Relaxed structures from a DFT study of interstitial H in a stack of amorphous HfO2 between TiN(001) electrodes

They can include metastable forms and reference structures, such as a clean host or a free molecule. Learned potentials proposed many of the starting structures, and made any amorphous part.

A periodic cell (HHf53N65O106Ti65), relaxed in r2SCAN:
290
Lattice="10.79 0 0 0 10.79 0 -0.3902 -0.1193 27.2244" pbc="T T T"
Ti 2.4 0.712 0.046
Ti 5.695 5.711 0.026
N 1.145 6.93 0.036
N 0.318 0.304 0.065
N 4.475 1.153 0.055
Ti 6.531 1.665 0.067
N 8.623 1.981 0.07
Ti 10.69 2.301 0.092
Ti 8.151 4.059 0.062
Ti 1.614 4.912 0.056
N 7.769 6.142 0.058
Ti 9.847 6.547 0.088
Ti 3.236 7.335 0.052
Ti 7.317 8.135 0.065
Ti 0.747 9.03 0.103
Ti 4.87 9.871 0.076
Ti 9.066 10.763 0.112
N 2.396 0.73 2.131
Ti 4.471 1.144 2.133
N 6.54 1.573 2.135
N 10.698 2.388 2.128
Ti 1.997 2.796 2.1
N 4.052 3.227 2.083
Ti 6.118 3.634 2.09
N 8.196 4.059 2.132
Ti 10.285 4.475 2.095
N 1.568 4.874 2.113
Ti 3.622 5.305 2.093
N 5.706 5.715 2.098
Ti 7.779 6.137 2.147
N 9.859 6.543 2.148
Ti 1.15 6.943 2.146
N 3.226 7.368 2.121
Ti 5.309 7.791 2.136
N 7.368 8.21 2.127
Ti 9.44 8.609 2.087
Ti 2.817 9.442 2.065
N 4.879 9.864 2.142
Ti 6.94 10.3 2.071
Ti 0.323 0.324 2.165
Ti 8.618 1.983 2.156
N 0.737 9.03 2.16
N 9.034 10.702 2.151
N 4.466 1.152 4.245
Ti 6.547 1.556 4.249
Ti 10.689 2.397 4.221
N 1.975 2.811 4.219
Ti 4.05 3.236 4.217
N 6.126 3.645 4.213
Ti 8.2 4.057 4.236
N 10.28 4.472 4.232
Ti 1.575 4.886 4.213
N 3.636 5.303 4.223
Ti 5.701 5.72 4.226
N 7.791 6.135 4.245
N 1.152 6.962 4.241
Ti 3.221 7.388 4.241
N 5.304 7.794 4.231
N 2.814 9.453 4.247
N 6.96 10.284 4.244
N 0.32 0.323 4.273
Ti 2.397 0.722 4.262
N 8.619 1.981 4.251
Ti 9.869 6.552 4.265
Ti 7.386 8.227 4.252
N 9.452 8.625 4.255
Ti 0.735 9.044 4.255
Ti 4.887 9.862 4.251
Ti 9.033 10.692 4.277
Ti 8.613 1.992 6.348
Ti 1.957 2.811 6.337
N 4.045 3.228 6.277
Ti 6.123 3.636 6.324
N 8.205 4.054 6.346
Ti 10.293 4.478 6.347
N 5.714 5.721 6.321
Ti 1.143 6.969 6.333
N 3.232 7.383 6.349
Ti 5.322 7.806 6.325
Ti 0.324 0.341 6.382
N 2.389 0.753 6.369
Ti 4.46 1.169 6.366
N 6.544 1.566 6.357
N 10.684 2.403 6.381
N 1.566 4.894 6.372
Ti 3.646 5.297 6.363
Ti 7.794 6.13 6.361
N 9.875 6.548 6.364
N 7.393 8.214 6.355
Ti 9.476 8.622 6.402
N 0.742 9.049 6.369
Ti 2.812 9.469 6.428
N 4.892 9.877 6.362
Ti 6.964 10.28 6.404
N 9.039 10.701 6.396
Ti 4.035 3.284 8.303
Ti 2.367 0.813 8.435
Ti 6.539 1.57 8.422
N 1.94 2.831 8.425
N 6.12 3.638 8.384
Ti 8.182 3.978 8.406
N 10.287 4.478 8.447
Ti 5.677 5.723 8.38
Ti 9.965 6.511 8.43
N 1.174 6.974 8.447
Ti 3.256 7.326 8.366
N 5.322 7.801 8.42
Ti 7.385 8.25 8.413
Ti 0.736 9.017 8.423
Ti 4.946 9.846 8.425
N 8.583 1.981 8.487
Ti -0.122 2.471 8.535
Ti 1.556 4.895 8.514
N 7.792 6.118 8.486
N 2.845 9.432 8.544
Ti 9.028 10.741 8.483
N 0.334 0.361 8.575
N 4.451 1.218 8.565
N 3.647 5.309 8.572
N 9.501 8.627 8.571
N 6.97 10.273 8.604
H 3.763 3.266 10.046
O 10.327 2.314 10.512
O 8.152 4.047 10.512
O 5.698 5.656 10.455
O 9.82 6.512 10.549
O 7.625 8.179 10.492
O 0.794 9.251 10.527
O 2.482 0.646 10.58
O 6.508 1.436 10.586
O 1.742 5.107 10.589
Hf 7.657 6.002 10.604
O 4.834 10.122 10.567
Hf 2.915 9.271 10.672
O 9.025 10.694 10.655
Hf 4.431 1.585 10.872
Hf 3.802 5.19 10.985
O 3.527 7.381 10.998
Hf 9.707 8.578 11.133
Hf 0.381 0.64 11.179
Hf 6.824 9.977 11.233
Hf 8.275 2.256 11.394
O 4.363 3.388 11.984
Hf 0.454 5.675 12.029
O 7.647 6.245 12.639
O 5.836 8.684 12.601
O 8.401 9.153 12.632
O 1.445 1.508 12.707
O 10.358 7.465 12.741
O 7.247 0.494 12.819
O 4.516 0.904 12.82
O 2.673 9.332 12.787
O -0.018 10.05 12.783
O 9.661 1.713 12.855
O 7.045 3.314 12.925
O 9.936 4.402 12.946
O 4.295 5.719 13.025
O 1.867 6.816 13.097
O 1.673 4.365 13.241
Hf 4.114 7.735 13.307
Hf 2.828 0.436 13.804
Hf 7.382 7.862 13.846
Hf 9.105 0.006 13.903
Hf 5.005 3.862 13.864
Hf 8.091 4.701 13.873
Hf 0.476 2.834 13.981
Hf 0.853 8.431 14.047
Hf 6.077 0.535 14.573
Hf 2.112 5.618 14.823
O 5.659 7.357 14.757
O 4.415 10.072 14.802
O 2.287 2.029 14.95
O 6.351 4.789 15.035
O 7.46 9.583 14.958
O 7.924 1.32 15.112
O 5.051 2.2 15.09
O 2.972 7.689 15.073
O 10.015 9.412 15.241
O 1.8 10.005 15.214
O 10.543 1.321 15.328
O 8.272 6.528 15.298
O 9.068 3.91 15.42
O 3.647 4.401 15.376
O 0.419 6.832 15.426
O 0.769 4.32 15.599
Hf 10.04 5.419 16.445
Hf 3.478 2.583 16.513
Hf 6.224 6.305 16.465
Hf 3.64 9.259 16.465
Hf 8.962 2.251 16.605
Hf 0.366 10.508 16.63
O 6.213 -0.033 16.714
Hf 7.903 9.63 16.98
O 3.316 0.609 17.085
O 4.711 7.669 17.171
O 9.276 0.366 17.34
O 7.368 2.431 17.693
O 10.189 3.593 17.716
O 7.613 5.269 17.733
O 4.993 5.201 17.775
O 7.178 7.843 17.798
O 1.922 9.249 17.753
O 1.945 6.375 17.878
O 4.926 2.52 17.957
O 2.368 3.513 17.974
O 10.106 9.082 17.973
O 0.974 1.035 18.077
O 10.035 6.442 18.265
O 4.465 9.817 18.474
Hf 5.886 0.826 18.609
Hf 6.338 3.852 18.68
Hf 0.776 7.755 18.707
Hf 3.209 5.204 18.85
O 7.518 10.404 18.874
Hf 2.663 0.091 19.014
Hf 0.658 2.831 19.116
Hf 5.291 8.044 19.11
Hf 8.297 6.458 19.405
Hf 9.49 10.353 19.57
O 9.713 1.558 19.757
O 3.76 6.999 20.001
O 6.769 2.085 20.06
O 6.371 6.611 20.1
O 0.657 9.941 20.111
O 4.389 0.986 20.153
O 4.665 4.2 20.217
O 7.588 4.509 20.243
O 8.623 8.442 20.172
O 1.912 1.584 20.404
O 2.033 4.325 20.38
O 10.318 3.77 20.561
O 1.091 7.078 20.562
O 5.922 9.293 20.625
Hf 8.489 2.758 20.832
O 3.03 9.616 20.756
O 9.341 6.195 21.201
Hf 3.406 2.833 21.449
Hf 0.441 5.29 21.538
Hf 5.706 5.344 21.663
Hf 1.48 -0.06 21.811
Hf 2.76 7.597 21.816
Hf 7.633 9.04 21.83
Hf 4.689 10.426 21.794
O 9.041 10.598 21.779
O 3.269 0.942 22.536
O 4.939 3.485 22.685
O 4.162 6.159 22.701
O 6.637 7.232 22.655
O 8.391 2.351 22.752
O 4.242 8.672 22.807
O 2.183 3.523 22.927
O 1.708 6.181 22.886
O 1.687 9.101 22.939
O 6.417 10.364 22.95
O 0.527 1.178 23.041
O 7.046 4.769 23.015
O 10.049 4.772 23.134
Hf 8.522 6.174 23.059
O 8.978 8.183 23.099
Hf 9.416 0.978 23.569
Hf 2.946 5.225 24.332
Hf 5.17 7.546 24.3
Hf 1.703 2.37 24.631
Hf 5.92 3.59 24.581
O 8.559 10.51 24.947
O 10.342 2.289 25.05
O 5.124 5.546 25.008
O 3.079 7.253 25.006
Hf 2.326 9.275 24.962
O 6.109 1.613 25.072
O 3.598 3.292 25.089
Hf 9.83 4.302 25.113
O 9.248 6.38 25.056
O 6.937 8.276 25.125
Hf 9.206 8.462 25.108
O 4.541 9.54 25.142
Hf 6.39 10.444 25.056
O 2.125 0.502 25.171
O 7.846 3.888 25.242
O 1.182 4.531 25.162
O 0.337 8.926 25.226
N 1.598 2.634 27.086
N 5.721 3.556 27.069
N 2.427 9.296 27.139
Ti 3.67 3.088 27.201
N 9.894 4.333 27.218
N 3.234 5.18 27.174
N 4.915 7.655 27.208
N 9.035 8.517 27.218
N 6.563 10.209 27.178

A periodic cell (HHf53N65O106Ti65), relaxed in r2SCAN:
290
Lattice="10.79 0 0 0 10.79 0 -0.3902 -0.1193 27.2244" pbc="T T T"
N 10.289 4.454 -0.003
Ti 5.7 5.712 0.032
N 1.149 6.931 0.043
N 0.321 0.307 0.07
Ti 2.403 0.713 0.051
N 4.476 1.156 0.06
Ti 6.534 1.669 0.071
N 8.626 1.983 0.071
Ti 10.695 2.306 0.099
Ti 8.158 4.058 0.065
Ti 1.615 4.914 0.061
N 7.772 6.145 0.06
Ti 9.848 6.546 0.097
Ti 3.24 7.336 0.061
Ti 7.316 8.136 0.066
Ti 0.753 9.034 0.107
Ti 4.869 9.876 0.082
Ti 9.071 10.767 0.116
N 2.399 0.734 2.139
Ti 4.472 1.15 2.139
N 6.543 1.576 2.14
N 10.703 2.391 2.14
Ti 1.999 2.797 2.109
N 4.056 3.229 2.096
Ti 6.12 3.636 2.098
N 8.2 4.061 2.138
Ti 10.293 4.474 2.101
N 1.572 4.876 2.125
Ti 3.625 5.302 2.105
N 5.708 5.716 2.102
Ti 7.784 6.138 2.149
N 3.229 7.371 2.124
Ti 5.312 7.793 2.14
N 7.371 8.213 2.126
Ti 9.444 8.614 2.092
Ti 2.818 9.447 2.069
N 4.882 9.869 2.144
Ti 6.945 10.305 2.077
Ti 0.328 0.331 2.171
Ti 8.624 1.985 2.155
N 9.864 6.543 2.151
Ti 1.154 6.944 2.152
N 0.74 9.032 2.164
N 9.04 10.705 2.154
Ti 10.696 2.405 4.24
Ti 4.055 3.234 4.231
N 6.13 3.648 4.215
Ti 8.203 4.053 4.245
N 10.286 4.475 4.238
Ti 1.58 4.893 4.238
N 3.641 5.306 4.238
Ti 5.705 5.722 4.227
N 7.794 6.139 4.245
N 1.157 6.965 4.245
Ti 3.226 7.389 4.238
N 5.307 7.798 4.233
Ti 4.884 9.87 4.247
N 6.964 10.287 4.244
N 0.326 0.326 4.279
Ti 2.398 0.728 4.28
N 4.471 1.156 4.253
Ti 6.554 1.559 4.253
N 8.625 1.984 4.254
N 1.981 2.815 4.253
Ti 9.874 6.55 4.261
Ti 7.387 8.232 4.251
N 9.455 8.628 4.256
Ti 0.745 9.041 4.26
N 2.819 9.453 4.251
Ti 9.041 10.702 4.278
N 4.059 3.235 6.323
Ti 6.14 3.65 6.31
N 8.213 4.059 6.343
N 5.721 5.728 6.322
Ti 1.146 6.967 6.333
Ti 5.327 7.804 6.324
Ti 0.328 0.349 6.389
N 2.396 0.752 6.37
Ti 4.466 1.17 6.38
N 6.552 1.567 6.358
Ti 8.623 1.984 6.354
N 10.692 2.408 6.391
Ti 1.986 2.815 6.379
Ti 10.295 4.478 6.354
N 1.573 4.896 6.389
Ti 3.651 5.313 6.381
Ti 7.797 6.151 6.357
N 9.877 6.554 6.359
N 3.236 7.39 6.362
N 7.394 8.219 6.351
Ti 9.468 8.629 6.394
N 0.744 9.049 6.368
Ti 2.819 9.479 6.429
N 4.896 9.876 6.361
Ti 6.969 10.27 6.396
N 9.042 10.702 6.395
Ti 4.165 3.291 8.324
Ti 2.357 0.702 8.417
Ti 6.573 1.567 8.425
N 6.134 3.646 8.401
Ti 8.173 3.996 8.398
N 10.283 4.487 8.449
Ti 5.696 5.743 8.387
Ti 9.937 6.522 8.426
Ti 3.275 7.335 8.429
N 5.335 7.811 8.411
Ti 7.386 8.253 8.412
Ti 0.741 8.988 8.418
Ti 4.942 9.869 8.431
N 8.584 1.98 8.505
Ti 10.591 2.467 8.529
N 1.924 2.814 8.539
Ti 1.512 5.001 8.499
N 7.798 6.129 8.486
N 1.168 6.983 8.462
N 2.848 9.432 8.541
Ti 9.037 10.733 8.481
N 0.326 0.358 8.578
N 4.455 1.219 8.566
N 3.654 5.28 8.59
N 9.493 8.634 8.563
N 6.972 10.271 8.598
H 2.368 2.954 9.491
O 10.322 2.316 10.521
O 8.147 4.052 10.518
O 5.709 5.71 10.452
O 9.82 6.521 10.55
O 7.631 8.186 10.492
O 0.788 9.251 10.524
O 2.472 0.649 10.572
O 6.521 1.419 10.579
O 1.698 5.076 10.576
Hf 7.661 6.009 10.612
O 4.834 10.108 10.577
Hf 2.906 9.277 10.675
O 9.027 10.694 10.657
Hf 4.436 1.582 10.824
O 3.441 7.363 10.785
Hf 3.78 5.218 10.893
Hf 9.708 8.578 11.139
Hf 0.372 0.633 11.169
Hf 6.821 9.974 11.239
Hf 8.277 2.254 11.376
O 4.304 3.406 11.848
Hf 0.445 5.669 12.032
O 7.657 6.247 12.646
O 5.833 8.662 12.598
O 8.4 9.151 12.638
O 1.428 1.505 12.701
O 10.36 7.464 12.745
O 7.234 0.485 12.824
O 4.507 0.977 12.848
O 2.698 9.31 12.781
O -0.018 10.049 12.78
O 9.639 1.717 12.861
O 6.992 3.317 12.908
O 9.918 4.4 12.952
O 4.309 5.736 12.984
O 1.878 6.813 13.092
O 1.658 4.359 13.237
Hf 4.128 7.727 13.366
Hf 2.821 0.44 13.787
Hf 4.976 3.847 13.775
Hf 7.383 7.863 13.85
Hf 9.097 0.006 13.909
Hf 8.057 4.688 13.874
Hf 0.46 2.829 13.972
Hf 0.852 8.428 14.048
Hf 6.064 0.554 14.573
Hf 2.096 5.606 14.819
O 5.655 7.379 14.776
O 4.414 10.069 14.79
O 2.288 2.021 14.945
O 6.296 4.805 14.987
O 7.462 9.584 14.963
O 7.916 1.322 15.112
O 5.069 2.232 15.098
O 2.971 7.681 15.094
O 10.022 9.405 15.231
O 1.803 10.002 15.21
O 10.536 1.318 15.324
O 3.633 4.393 15.333
O 8.256 6.513 15.302
O 9.032 3.909 15.426
O 0.409 6.83 15.422
O 0.744 4.314 15.588
Hf 10.02 5.418 16.438
Hf 3.491 2.593 16.495
Hf 6.207 6.286 16.462
Hf 3.647 9.273 16.47
Hf 8.955 2.247 16.609
Hf 0.363 10.504 16.624
O 6.195 -0.04 16.716
Hf 7.885 9.626 16.986
O 3.316 0.613 17.084
O 4.705 7.666 17.179
O 9.268 0.356 17.331
O 7.362 2.425 17.698
O 10.18 3.593 17.713
O 7.597 5.264 17.73
O 4.976 5.181 17.762
O 7.17 7.837 17.803
O 1.921 9.248 17.751
O 1.937 6.371 17.876
O 4.918 2.514 17.965
O 2.365 3.514 17.962
O 10.105 9.079 17.972
O 0.966 1.032 18.074
O 10.025 6.44 18.26
O 4.459 9.817 18.48
Hf 5.876 0.824 18.616
Hf 6.329 3.846 18.685
Hf 0.772 7.752 18.704
Hf 3.2 5.199 18.849
O 7.511 10.404 18.876
Hf 2.656 0.093 19.012
Hf 0.656 2.832 19.108
Hf 5.286 8.043 19.113
Hf 8.289 6.457 19.403
Hf 9.488 10.351 19.566
O 9.708 1.557 19.748
O 3.754 6.997 20.002
O 6.763 2.083 20.065
O 6.362 6.604 20.099
O 0.653 9.942 20.11
O 4.384 0.986 20.159
O 4.66 4.199 20.218
O 7.586 4.506 20.241
O 8.617 8.441 20.172
O 1.907 1.583 20.401
O 2.028 4.32 20.376
O 10.315 3.769 20.556
O 1.085 7.076 20.56
O 5.918 9.292 20.63
Hf 8.486 2.756 20.829
O 3.026 9.616 20.759
O 9.335 6.193 21.201
Hf 3.404 2.83 21.449
Hf 0.435 5.289 21.536
Hf 5.702 5.342 21.666
Hf 1.475 -0.062 21.81
Hf 2.755 7.596 21.816
Hf 7.632 9.042 21.833
Hf 4.684 10.424 21.799
O 9.04 10.601 21.78
O 3.264 0.942 22.538
O 4.936 3.485 22.687
O 4.16 6.16 22.702
O 6.635 7.233 22.655
O 8.394 2.354 22.751
O 4.235 8.672 22.812
O 2.183 3.522 22.929
O 1.706 6.178 22.883
O 1.682 9.1 22.941
O 0.527 1.178 23.043
O 7.043 4.77 23.018
O 6.414 10.363 22.953
O 10.048 4.773 23.136
Hf 8.52 6.176 23.061
O 8.976 8.184 23.102
Hf 9.416 0.981 23.571
Hf 2.946 5.226 24.333
Hf 5.17 7.547 24.304
Hf 1.705 2.37 24.631
Hf 5.92 3.592 24.584
O 8.561 10.512 24.948
O 5.122 5.547 25.011
O 3.079 7.253 25.009
Hf 2.328 9.276 24.963
O 6.11 1.615 25.076
O 10.346 2.292 25.053
O 3.597 3.294 25.094
Hf 9.832 4.305 25.116
O 9.249 6.382 25.058
O 6.938 8.277 25.128
Hf 9.209 8.464 25.111
O 4.542 9.541 25.145
Hf 6.391 10.446 25.059
O 2.125 0.504 25.176
O 7.847 3.889 25.244
O 1.185 4.531 25.166
O 0.339 8.926 25.23
N 1.601 2.637 27.101
N 5.723 3.558 27.076
N 2.431 9.299 27.141
Ti 3.67 3.09 27.21
N 3.236 5.18 27.185
N 4.918 7.655 27.209
N 9.038 8.519 27.22
N 6.565 10.21 27.182

A periodic cell (HHf53N65O106Ti65), relaxed in r2SCAN:
290
Lattice="10.79 0 0 0 10.79 0 -0.3902 -0.1193 27.2244" pbc="T T T"
Ti 2.429 0.691 0.043
N 4.507 1.13 0.041
Ti 5.727 5.688 0.02
N 1.176 6.907 0.034
Ti 3.265 7.306 0.049
N 0.349 0.284 0.057
Ti 6.562 1.647 0.062
N 8.655 1.96 0.059
Ti 10.72 2.281 0.086
Ti 8.185 4.038 0.057
Ti 1.643 4.887 0.052
N 7.8 6.121 0.051
Ti 9.88 6.529 0.088
Ti 7.345 8.106 0.058
Ti 0.778 9.009 0.098
Ti 4.896 9.854 0.073
Ti 9.102 10.743 0.108
N 2.432 0.707 2.121
Ti 4.505 1.124 2.131
N 6.578 1.55 2.123
Ti 8.658 1.962 2.148
N 10.736 2.365 2.125
Ti 2.032 2.774 2.081
N 4.089 3.203 2.079
Ti 6.154 3.611 2.078
N 8.234 4.036 2.128
Ti 10.325 4.451 2.092
N 1.606 4.85 2.117
Ti 3.656 5.275 2.092
N 5.741 5.689 2.091
Ti 7.817 6.11 2.14
N 9.896 6.517 2.145
Ti 1.187 6.917 2.139
N 3.261 7.343 2.111
Ti 5.343 7.763 2.127
N 7.404 8.183 2.117
Ti 9.477 8.583 2.081
Ti 2.85 9.417 2.057
N 4.915 9.839 2.127
Ti 6.979 10.276 2.064
N 9.072 10.678 2.141
Ti 0.361 0.302 2.161
N 0.772 9.004 2.154
Ti 2.437 0.701 4.243
N 4.513 1.126 4.218
Ti 6.594 1.534 4.223
N 8.663 1.955 4.239
Ti -0.046 2.377 4.226
N 2.025 2.787 4.228
Ti 4.093 3.21 4.212
N 6.171 3.617 4.205
Ti 8.242 4.027 4.231
N 10.325 4.445 4.224
Ti 1.619 4.858 4.23
N 3.681 5.277 4.222
Ti 5.746 5.689 4.221
N 7.831 6.105 4.24
N 1.194 6.935 4.234
Ti 3.262 7.36 4.223
N 5.343 7.767 4.219
Ti 7.427 8.195 4.241
N 9.492 8.597 4.246
Ti 0.777 9.012 4.249
N 2.854 9.426 4.231
Ti 4.929 9.835 4.222
N 7.002 10.257 4.226
N 0.364 0.296 4.261
Ti 9.91 6.522 4.258
Ti 9.074 10.666 4.259
N 2.445 0.719 6.341
Ti 4.517 1.14 6.308
Ti 8.68 1.955 6.331
N 4.106 3.202 6.294
Ti 6.176 3.602 6.318
N 8.256 4.023 6.347
Ti 10.338 4.444 6.339
N 5.763 5.688 6.314
Ti 1.194 6.944 6.328
N 3.276 7.355 6.342
Ti 5.359 7.766 6.311
N 7.432 8.184 6.344
N 4.939 9.845 6.336
Ti 0.369 0.313 6.36
N 6.599 1.534 6.352
N -0.041 2.377 6.363
Ti 2.033 2.777 6.38
N 1.62 4.867 6.359
Ti 3.702 5.281 6.366
Ti 7.831 6.108 6.358
N 9.918 6.519 6.351
Ti 9.511 8.595 6.39
N 0.784 9.02 6.359
Ti 2.859 9.444 6.406
Ti 7.007 10.244 6.371
N 9.085 10.67 6.373
Ti 4.163 3.201 8.342
Ti 2.474 0.727 8.399
N 4.527 1.139 8.401
N 6.184 3.595 8.399
Ti 8.246 3.92 8.411
N 10.339 4.447 8.43
Ti 1.61 4.93 8.432
Ti 5.723 5.686 8.364
Ti 9.992 6.465 8.403
Ti 3.291 7.344 8.408
N 5.368 7.767 8.387
Ti 7.411 8.215 8.401
Ti 0.764 8.979 8.412
Ti 4.98 9.864 8.418
Ti 9.084 10.729 8.444
N 0.369 0.326 8.518
Ti 6.574 1.523 8.468
N 8.69 1.951 8.462
Ti -0.049 2.446 8.471
N 3.698 5.301 8.545
N 7.835 6.08 8.495
N 1.206 6.949 8.456
N 2.872 9.431 8.516
N 2.073 2.812 8.558
N 9.53 8.585 8.559
N 7.022 10.23 8.556
H 4.01 3.348 10.12
O 6.725 1.308 10.491
O 0.199 2.447 10.479
O 5.749 5.636 10.463
O 9.836 6.469 10.541
O 7.617 8.167 10.485
O 0.767 9.236 10.544
O 4.896 9.913 10.503
O 2.334 0.68 10.553
O 8.171 3.992 10.555
O 1.728 4.897 10.638
Hf 7.7 5.964 10.609
Hf 2.946 9.396 10.647
O 9.136 10.608 10.577
O 3.341 7.407 10.686
Hf 2.242 2.797 10.828
Hf 3.854 5.455 10.992
Hf 9.661 8.541 11.05
Hf 0.226 0.542 11.164
Hf 6.794 10.057 11.169
Hf 7.863 2.346 11.679
O 3.656 3.668 12.132
Hf 0.357 5.716 12.071
O 1.463 1.732 12.614
O 5.864 8.748 12.642
O 8.434 9.261 12.606
O 9.591 1.704 12.672
O 7.636 6.322 12.652
O 10.322 7.527 12.729
O 2.764 9.4 12.761
O 7.134 0.56 12.85
O 0.083 10.174 12.895
O 6.755 3.443 12.96
O 9.79 4.468 12.99
O 4.379 5.95 12.961
O 1.828 6.856 13.094
O 4.517 1.451 13.299
O 1.495 4.436 13.277
Hf 4.175 7.88 13.466
Hf 2.818 0.554 13.771
Hf 4.787 3.683 13.822
Hf 7.388 7.987 13.82
Hf 9.076 0.073 13.934
Hf 0.337 2.93 14.018
Hf 7.899 4.835 13.993
Hf 0.84 8.509 14.04
Hf 6.004 0.673 14.674
Hf 2.029 5.69 14.842
O 4.391 10.093 14.766
O 5.689 7.534 14.857
O 7.888 1.465 15.045
O 2.232 2.062 14.979
O 6.141 4.871 15.019
O 7.503 9.689 14.982
O 2.921 7.736 15.127
O 10.033 9.419 15.212
O 1.802 10.074 15.214
O 10.475 1.354 15.261
O 3.514 4.412 15.317
O 8.204 6.525 15.309
O 5.152 2.37 15.435
O 8.991 3.943 15.414
O 0.349 6.865 15.428
O 0.689 4.347 15.618
Hf 9.976 5.453 16.453
Hf 6.122 6.316 16.48
Hf 3.611 9.335 16.48
Hf 8.873 2.294 16.633
Hf 3.438 2.624 16.562
Hf 0.328 10.539 16.615
O 6.156 -0.026 16.753
Hf 7.846 9.639 17.03
O 3.271 0.638 17.1
O 9.21 0.393 17.235
O 4.621 7.688 17.216
O 7.263 2.445 17.695
O 10.111 3.617 17.723
O 7.519 5.292 17.737
O 1.873 9.277 17.749
O 4.888 5.179 17.759
O 7.107 7.865 17.839
O 1.868 6.4 17.88
O 2.283 3.568 17.982
O 10.049 9.134 17.984
O 0.919 1.064 18.069
O 4.802 2.52 18.118
O 9.962 6.482 18.264
O 4.419 9.858 18.498
Hf 5.835 0.848 18.667
Hf 6.248 3.869 18.704
Hf 0.717 7.789 18.712
Hf 3.135 5.242 18.871
O 7.512 10.458 18.895
Hf 2.609 0.107 19.032
Hf 0.612 2.853 19.115
Hf 5.228 8.071 19.135
Hf 8.227 6.473 19.411
Hf 9.458 10.366 19.631
O 9.648 1.577 19.745
O 3.694 7.022 20.008
O 6.731 2.109 20.088
O 6.3 6.624 20.108
O 0.645 9.969 20.101
O 4.362 0.991 20.224
O 4.612 4.238 20.239
O 7.525 4.53 20.246
O 8.582 8.45 20.179
O 1.878 1.602 20.402
O 1.985 4.339 20.394
O 10.271 3.792 20.551
O 1.04 7.104 20.565
O 5.898 9.319 20.636
Hf 8.449 2.79 20.843
O 3.007 9.625 20.771
O 9.288 6.197 21.204
Hf 3.394 2.832 21.45
Hf 0.403 5.313 21.531
Hf 5.689 5.34 21.681
Hf 1.463 -0.06 21.831
Hf 2.727 7.599 21.831
Hf 4.664 10.426 21.834
O 9.039 10.582 21.787
Hf 7.607 9.028 21.854
O 3.23 0.939 22.564
O 4.935 3.478 22.684
O 4.144 6.162 22.703
O 6.62 7.223 22.661
O 8.369 2.339 22.752
O 4.208 8.668 22.832
O 2.194 3.514 22.938
O 1.689 6.169 22.88
O 1.654 9.095 22.943
O 0.512 1.187 23.04
O 7.044 4.753 23.017
O 6.41 10.354 22.96
O 10.035 4.766 23.128
Hf 8.506 6.165 23.078
O 8.969 8.172 23.102
Hf 9.411 0.992 23.589
Hf 2.958 5.203 24.32
Hf 5.168 7.534 24.322
Hf 1.726 2.352 24.637
Hf 5.938 3.571 24.586
O 8.579 10.494 24.945
O 5.136 5.531 25
O 3.084 7.231 25.007
Hf 2.346 9.257 24.963
O 6.139 1.594 25.061
O 10.354 2.281 25.054
O 3.618 3.274 25.085
Hf 9.854 4.3 25.116
O 9.271 6.37 25.059
O 6.954 8.256 25.122
Hf 9.231 8.45 25.109
O 4.559 9.525 25.146
Hf 6.412 10.424 25.07
O 2.135 0.48 25.165
O 7.87 3.878 25.234
O 1.2 4.518 25.158
O 0.361 8.9 25.228
N 1.627 2.614 27.076
N 5.751 3.536 27.057
N 2.456 9.273 27.132
Ti 3.698 3.065 27.198
N 9.924 4.312 27.218
N 3.264 5.156 27.172
N 4.945 7.63 27.189
N 9.064 8.497 27.214
N 6.594 10.185 27.18
